Relaxed crystal structures

Ta14W2Sb (I4/mmm), relaxed in r2SCAN+rVV10:
{"group": "I4/mmm", "cell": {"a": 3.34, "c": 54.079}, "sites": [["Sb", "2a", 0, 0, 0], ["Ta", "4e", 0, 0, 0.4704], ["Ta", "4e", 0, 0, 0.0577], ["Ta", "4e", 0, 0, 0.4124], ["Ta", "4e", 0, 0, 0.1174], ["Ta", "4e", 0, 0, 0.3521], ["W", "4e", 0, 0, 0.1763], ["Ta", "4e", 0, 0, 0.2952], ["Ta", "4e", 0, 0, 0.2354]]}

Ta10B10Sb (Cmmm), relaxed in r2SCAN+rVV10:
{"group": "Cmmm", "cell": {"a": 3.123, "b": 48.609, "c": 3.26}, "sites": [["Sb", "2a", 0, 0, 0], ["Ta", "4j", 0, 0.4564, 0.5], ["Ta", "4j", 0, 0.097, 0.5], ["Ta", "4i", 0, 0.3653, 0], ["Ta", "4i", 0, 0.1865, 0], ["Ta", "4j", 0, 0.2761, 0.5], ["B", "4i", 0, 0.0619, 0], ["B", "4i", 0, 0.4191, 0], ["B", "4j", 0, 0.1499, 0.5], ["B", "4j", 0, 0.3288, 0.5], ["B", "4i", 0, 0.2394, 0]]}

Ta14W2Bi (I4/mmm), no spin, relaxed in r2SCAN+rVV10:
{"group": "I4/mmm", "cell": {"a": 3.34, "c": 54.716}, "sites": [["Bi", "2a", 0, 0, 0], ["Ta", "4e", 0, 0, 0.4671], ["Ta", "4e", 0, 0, 0.06], ["Ta", "4e", 0, 0, 0.4106], ["Ta", "4e", 0, 0, 0.119], ["Ta", "4e", 0, 0, 0.351], ["W", "4e", 0, 0, 0.1772], ["Ta", "4e", 0, 0, 0.2946], ["Ta", "4e", 0, 0, 0.2355]]}

Ta26W3Bi (P4/mmm), relaxed in r2SCAN+rVV10:
{"group": "P4/mmm", "cell": {"a": 3.305, "c": 49.074}, "sites": [["Bi", "1a", 0, 0, 0], ["Ta", "2h", 0.5, 0.5, 0.0388], ["Ta", "2g", 0, 0, 0.0694], ["Ta", "2h", 0.5, 0.5, 0.1024], ["Ta", "2g", 0, 0, 0.1364], ["Ta", "2h", 0.5, 0.5, 0.1695], ["Ta", "2g", 0, 0, 0.2027], ["Ta", "2h", 0.5, 0.5, 0.237], ["W", "2g", 0, 0, 0.2686], ["Ta", "2h", 0.5, 0.5, 0.3002], ["Ta", "2g", 0, 0, 0.3344], ["Ta", "2h", 0.5, 0.5, 0.3677], ["Ta", "2g", 0, 0, 0.401], ["Ta", "2h", 0.5, 0.5, 0.4343], ["Ta", "2g", 0, 0, 0.4683], ["W", "1d", 0.5, 0.5, 0.5]]}

Ta26W3Bi (P4/mmm), relaxed in PBEsol:
{"group": "P4/mmm", "cell": {"a": 3.278, "c": 49.476}, "sites": [["Bi", "1a", 0, 0, 0], ["Ta", "2h", 0.5, 0.5, 0.0418], ["Ta", "2g", 0, 0, 0.0725], ["Ta", "2h", 0.5, 0.5, 0.1051], ["Ta", "2g", 0, 0, 0.1391], ["Ta", "2h", 0.5, 0.5, 0.1719], ["Ta", "2g", 0, 0, 0.2048], ["Ta", "2h", 0.5, 0.5, 0.2388], ["W", "2g", 0, 0, 0.2703], ["Ta", "2h", 0.5, 0.5, 0.3018], ["Ta", "2g", 0, 0, 0.3356], ["Ta", "2h", 0.5, 0.5, 0.3686], ["Ta", "2g", 0, 0, 0.4017], ["Ta", "2h", 0.5, 0.5, 0.4348], ["Ta", "2g", 0, 0, 0.4685], ["W", "1d", 0.5, 0.5, 0.5]]}

Ta11W5Bi (P4/nmm), relaxed in r2SCAN+rVV10:
{"group": "P4/nmm", "origin": 2, "cell": {"a": 3.249, "c": 57.645}, "sites": [["Bi", "2c", 0.25, 0.25, 0.0284], ["Ta", "2c", 0.25, 0.25, 0.9366], ["Ta", "2c", 0.25, 0.25, 0.092], ["W", "2c", 0.25, 0.25, 0.8809], ["Ta", "2c", 0.25, 0.25, 0.1468], ["Ta", "2c", 0.25, 0.25, 0.8232], ["W", "2c", 0.25, 0.25, 0.204], ["Ta", "2c", 0.25, 0.25, 0.7688], ["Ta", "2c", 0.25, 0.25, 0.2614], ["W", "2c", 0.25, 0.25, 0.7114], ["Ta", "2c", 0.25, 0.25, 0.3157], ["Ta", "2c", 0.25, 0.25, 0.654], ["W", "2c", 0.25, 0.25, 0.3731], ["Ta", "2c", 0.25, 0.25, 0.5997], ["Ta", "2c", 0.25, 0.25, 0.4305], ["W", "2c", 0.25, 0.25, 0.5423], ["Ta", "2c", 0.25, 0.25, 0.4849]]}

Ta11W5Pb (P4/nmm), relaxed in r2SCAN+rVV10:
{"group": "P4/nmm", "origin": 2, "cell": {"a": 3.232, "c": 58.17}, "sites": [["Pb", "2c", 0.25, 0.25, 0.0267], ["Ta", "2c", 0.25, 0.25, 0.9359], ["Ta", "2c", 0.25, 0.25, 0.0934], ["W", "2c", 0.25, 0.25, 0.8798], ["Ta", "2c", 0.25, 0.25, 0.1479], ["Ta", "2c", 0.25, 0.25, 0.8222], ["W", "2c", 0.25, 0.25, 0.2049], ["Ta", "2c", 0.25, 0.25, 0.7679], ["Ta", "2c", 0.25, 0.25, 0.2622], ["W", "2c", 0.25, 0.25, 0.7108], ["Ta", "2c", 0.25, 0.25, 0.3163], ["Ta", "2c", 0.25, 0.25, 0.6535], ["W", "2c", 0.25, 0.25, 0.3735], ["Ta", "2c", 0.25, 0.25, 0.5994], ["Ta", "2c", 0.25, 0.25, 0.4308], ["W", "2c", 0.25, 0.25, 0.5422], ["Ta", "2c", 0.25, 0.25, 0.4849]]}

Ta11W5Sn (P4/nmm), no spin, relaxed in r2SCAN+rVV10:
{"group": "P4/nmm", "origin": 2, "cell": {"a": 3.239, "c": 57.106}, "sites": [["Sn", "2c", 0.25, 0.25, 0.0239], ["Ta", "2c", 0.25, 0.25, 0.9424], ["Ta", "2c", 0.25, 0.25, 0.0868], ["W", "2c", 0.25, 0.25, 0.8857], ["Ta", "2c", 0.25, 0.25, 0.1423], ["Ta", "2c", 0.25, 0.25, 0.8274], ["W", "2c", 0.25, 0.25, 0.2002], ["Ta", "2c", 0.25, 0.25, 0.7723], ["Ta", "2c", 0.25, 0.25, 0.2583], ["W", "2c", 0.25, 0.25, 0.7141], ["Ta", "2c", 0.25, 0.25, 0.3134], ["Ta", "2c", 0.25, 0.25, 0.656], ["W", "2c", 0.25, 0.25, 0.3715], ["Ta", "2c", 0.25, 0.25, 0.601], ["Ta", "2c", 0.25, 0.25, 0.4296], ["W", "2c", 0.25, 0.25, 0.5428], ["Ta", "2c", 0.25, 0.25, 0.4847]]}

Ta13W6Tl (P4/nmm), relaxed in PBEsol:
{"group": "P4/nmm", "origin": 2, "cell": {"a": 3.219, "c": 67.208}, "sites": [["Tl", "2c", 0.25, 0.25, 0.0201], ["Ta", "2c", 0.25, 0.25, 0.9485], ["Ta", "2c", 0.25, 0.25, 0.0764], ["W", "2c", 0.25, 0.25, 0.9004], ["Ta", "2c", 0.25, 0.25, 0.1235], ["Ta", "2c", 0.25, 0.25, 0.8509], ["W", "2c", 0.25, 0.25, 0.1726], ["Ta", "2c", 0.25, 0.25, 0.8039], ["Ta", "2c", 0.25, 0.25, 0.2219], ["W", "2c", 0.25, 0.25, 0.7546], ["Ta", "2c", 0.25, 0.25, 0.2688], ["Ta", "2c", 0.25, 0.25, 0.7053], ["W", "2c", 0.25, 0.25, 0.3181], ["Ta", "2c", 0.25, 0.25, 0.6584], ["Ta", "2c", 0.25, 0.25, 0.3674], ["W", "2c", 0.25, 0.25, 0.6091], ["Ta", "2c", 0.25, 0.25, 0.4143], ["Ta", "2c", 0.25, 0.25, 0.5598], ["W", "2c", 0.25, 0.25, 0.4636], ["Ta", "2c", 0.25, 0.25, 0.5129]]}

Ta13W6Tl (P4/nmm), relaxed in r2SCAN+rVV10:
{"group": "P4/nmm", "origin": 2, "cell": {"a": 3.228, "c": 67.542}, "sites": [["Tl", "2c", 0.25, 0.25, 0.0204], ["Ta", "2c", 0.25, 0.25, 0.9485], ["Ta", "2c", 0.25, 0.25, 0.0767], ["W", "2c", 0.25, 0.25, 0.9001], ["Ta", "2c", 0.25, 0.25, 0.1237], ["Ta", "2c", 0.25, 0.25, 0.8506], ["W", "2c", 0.25, 0.25, 0.1729], ["Ta", "2c", 0.25, 0.25, 0.8038], ["Ta", "2c", 0.25, 0.25, 0.2222], ["W", "2c", 0.25, 0.25, 0.7545], ["Ta", "2c", 0.25, 0.25, 0.2689], ["Ta", "2c", 0.25, 0.25, 0.7051], ["W", "2c", 0.25, 0.25, 0.3182], ["Ta", "2c", 0.25, 0.25, 0.6584], ["Ta", "2c", 0.25, 0.25, 0.3676], ["W", "2c", 0.25, 0.25, 0.609], ["Ta", "2c", 0.25, 0.25, 0.4143], ["Ta", "2c", 0.25, 0.25, 0.5597], ["W", "2c", 0.25, 0.25, 0.4637], ["Ta", "2c", 0.25, 0.25, 0.513]]}

Ta13W6Pb (I4/mmm), relaxed in PBEsol:
{"group": "I4/mmm", "cell": {"a": 3.226, "c": 134.832}, "sites": [["Pb", "4e", 0, 0, 0.4885], ["Ta", "4e", 0, 0, 0.0269], ["Ta", "4e", 0, 0, 0.4607], ["W", "4e", 0, 0, 0.0509], ["Ta", "4e", 0, 0, 0.4372], ["Ta", "4e", 0, 0, 0.0755], ["W", "4e", 0, 0, 0.4128], ["Ta", "4e", 0, 0, 0.0989], ["Ta", "4e", 0, 0, 0.3883], ["W", "4e", 0, 0, 0.1234], ["Ta", "4e", 0, 0, 0.365], ["Ta", "4e", 0, 0, 0.1479], ["W", "4e", 0, 0, 0.3405], ["Ta", "4e", 0, 0, 0.1712], ["Ta", "4e", 0, 0, 0.3159], ["W", "4e", 0, 0, 0.1957], ["Ta", "4e", 0, 0, 0.2926], ["Ta", "4e", 0, 0, 0.2202], ["W", "4e", 0, 0, 0.2681], ["Ta", "4e", 0, 0, 0.2436]]}

Ta13W6Pb (I4/mmm), relaxed in r2SCAN+rVV10:
{"group": "I4/mmm", "cell": {"a": 3.236, "c": 135.365}, "sites": [["Pb", "4e", 0, 0, 0.4886], ["Ta", "4e", 0, 0, 0.0268], ["Ta", "4e", 0, 0, 0.4607], ["W", "4e", 0, 0, 0.0508], ["Ta", "4e", 0, 0, 0.4373], ["Ta", "4e", 0, 0, 0.0755], ["W", "4e", 0, 0, 0.4128], ["Ta", "4e", 0, 0, 0.0988], ["Ta", "4e", 0, 0, 0.3883], ["W", "4e", 0, 0, 0.1234], ["Ta", "4e", 0, 0, 0.365], ["Ta", "4e", 0, 0, 0.1479], ["W", "4e", 0, 0, 0.3405], ["Ta", "4e", 0, 0, 0.1712], ["Ta", "4e", 0, 0, 0.3159], ["W", "4e", 0, 0, 0.1957], ["Ta", "4e", 0, 0, 0.2927], ["Ta", "4e", 0, 0, 0.2203], ["W", "4e", 0, 0, 0.2681], ["Ta", "4e", 0, 0, 0.2435]]}

Ta13W6Pb (P4/mmm), relaxed in r2SCAN+rVV10:
{"group": "P4/mmm", "cell": {"a": 4.587, "c": 16.539}, "sites": [["Pb", "1a", 0, 0, 0], ["Ta", "1c", 0.5, 0.5, 0], ["Ta", "4i", 0, 0.5, 0.1105], ["W", "2g", 0, 0, 0.2051], ["W", "2h", 0.5, 0.5, 0.2039], ["Ta", "4i", 0, 0.5, 0.2991], ["Ta", "2g", 0, 0, 0.4053], ["Ta", "2h", 0.5, 0.5, 0.4049], ["W", "2e", 0, 0.5, 0.5]]}

Ta13W6Pb (Cmcm), relaxed in r2SCAN+rVV10:
{"group": "Cmcm", "cell": {"a": 3.231, "b": 135.796, "c": 3.236}, "sites": [["Pb", "4c", 0, 0.0115, 0.25], ["Ta", "4c", 0, 0.4728, 0.25], ["Ta", "4c", 0, 0.0398, 0.25], ["W", "4c", 0, 0.4487, 0.25], ["Ta", "4c", 0, 0.0631, 0.25], ["Ta", "4c", 0, 0.424, 0.25], ["W", "4c", 0, 0.0876, 0.25], ["Ta", "4c", 0, 0.4008, 0.25], ["Ta", "4c", 0, 0.1121, 0.25], ["W", "4c", 0, 0.3763, 0.25], ["Ta", "4c", 0, 0.1353, 0.25], ["Ta", "4c", 0, 0.3518, 0.25], ["W", "4c", 0, 0.1598, 0.25], ["Ta", "4c", 0, 0.3286, 0.25], ["Ta", "4c", 0, 0.1843, 0.25], ["W", "4c", 0, 0.3041, 0.25], ["Ta", "4c", 0, 0.2075, 0.25], ["Ta", "4c", 0, 0.2796, 0.25], ["W", "4c", 0, 0.232, 0.25], ["Ta", "4c", 0, 0.2564, 0.25]]}
